Relaxed structures: F-43m AlP(110) on P-3m1 SrMg2As2(0001)

4 cells of AlP(110) on 5 of SrMg2As2(0001), with [1-10] along [1-100]; the film is strained by +0.7% and −1.3% in the plane and +0.1% along its normal. The learned potential PET-MAD placed the film on the substrate, for up to three pairs of terminations. DFT then relaxed up to 6 Å on each side of the interface, with the rest of the substrate held and the rest of the film rigid, and the same atoms of each slab alone.

The strained slab of F-43m AlP(110) alone (40 Al and 40 P atoms), relaxed in r2SCAN+rVV10:
80
Lattice="0 7.6245 0 -11.0049 -3.8122 0 0 0 32" pbc="T T F"
P -8.497 -0.819 7.117
P -2.995 -0.819 7.117
P -8.498 2.993 7.116
P -2.995 2.993 7.117
Al -7.365 1.087 7.735
Al -1.862 1.087 7.736
Al -7.365 4.899 7.735
Al -1.862 4.899 7.736
Al -9.707 -0.82 9.145
Al -4.205 -0.82 9.146
Al -9.707 2.993 9.145
Al -4.205 2.993 9.145
P -5.596 1.086 9.246
P -0.093 1.086 9.247
P -5.596 4.899 9.246
P -0.093 4.899 9.247
P -8.379 -0.82 11.145
P -2.877 -0.82 11.146
P -8.38 2.992 11.145
P -2.877 2.993 11.145
Al -6.979 1.087 11.187
Al -1.476 1.087 11.188
Al -6.979 4.899 11.187
Al -1.476 4.899 11.188
Al -9.718 -0.82 13.102
Al -4.215 -0.82 13.102
P -5.601 1.086 13.102
P -0.099 1.086 13.102
Al -9.718 2.992 13.102
Al -4.215 2.992 13.102
P -5.601 4.899 13.102
P -0.099 4.899 13.102
P -8.352 -0.82 15.035
P -2.85 -0.82 15.035
Al -6.966 1.086 15.035
Al -1.464 1.086 15.035
P -8.352 2.992 15.035
P -2.85 2.992 15.035
Al -6.966 4.898 15.035
Al -1.464 4.898 15.035
Al -9.718 -0.82 16.968
Al -4.215 -0.82 16.968
P -5.601 1.086 16.968
P -0.099 1.086 16.968
Al -9.718 2.992 16.968
Al -4.215 2.992 16.968
P -5.601 4.899 16.968
P -0.099 4.899 16.968
P -8.352 -0.82 18.901
P -2.85 -0.82 18.901
Al -6.966 1.086 18.901
Al -1.464 1.086 18.901
P -8.352 2.992 18.901
P -2.85 2.992 18.901
Al -6.966 4.898 18.901
Al -1.464 4.898 18.901
Al -9.733 -0.818 20.807
Al -4.231 -0.818 20.807
P -5.624 1.088 20.849
P -0.122 1.088 20.849
Al -9.733 2.994 20.807
Al -4.231 2.994 20.807
P -5.624 4.9 20.849
P -0.122 4.9 20.849
P -8.354 -0.821 22.745
P -2.851 -0.821 22.745
P -8.354 2.992 22.745
P -2.851 2.992 22.745
Al -6.967 1.085 22.84
Al -1.464 1.085 22.84
Al -6.967 4.897 22.84
Al -1.464 4.897 22.84
Al -10.13 -0.819 24.248
Al -4.628 -0.819 24.248
Al -10.13 2.993 24.248
Al -4.628 2.993 24.248
P -5.75 1.085 24.866
P -0.247 1.085 24.866
P -5.75 4.897 24.866
P -0.247 4.897 24.866
